Relaxed crystal structures

YOs4P12 (Im-3), relaxed in r2SCAN+rVV10:
{"group": "Im-3", "cell": {"a": 8.064}, "sites": [["Y", "2a", 0, 0, 0], ["Os", "8c", 0.25, 0.25, 0.25], ["P", "24g", 0, 0.1424, 0.3564]]}

CaOs3P3 (Fmmm), relaxed in r2SCAN+rVV10:
{"group": "Fmmm", "cell": {"a": 5.726, "b": 17.178, "c": 9.471}, "sites": [["Ca", "8h", 0, 0.3335, 0], ["Os", "8f", 0.25, 0.25, 0.25], ["Os", "16k", 0.25, 0.0818, 0.25], ["P", "8i", 0, 0, 0.3728], ["P", "16m", 0, 0.3353, 0.3696]]}
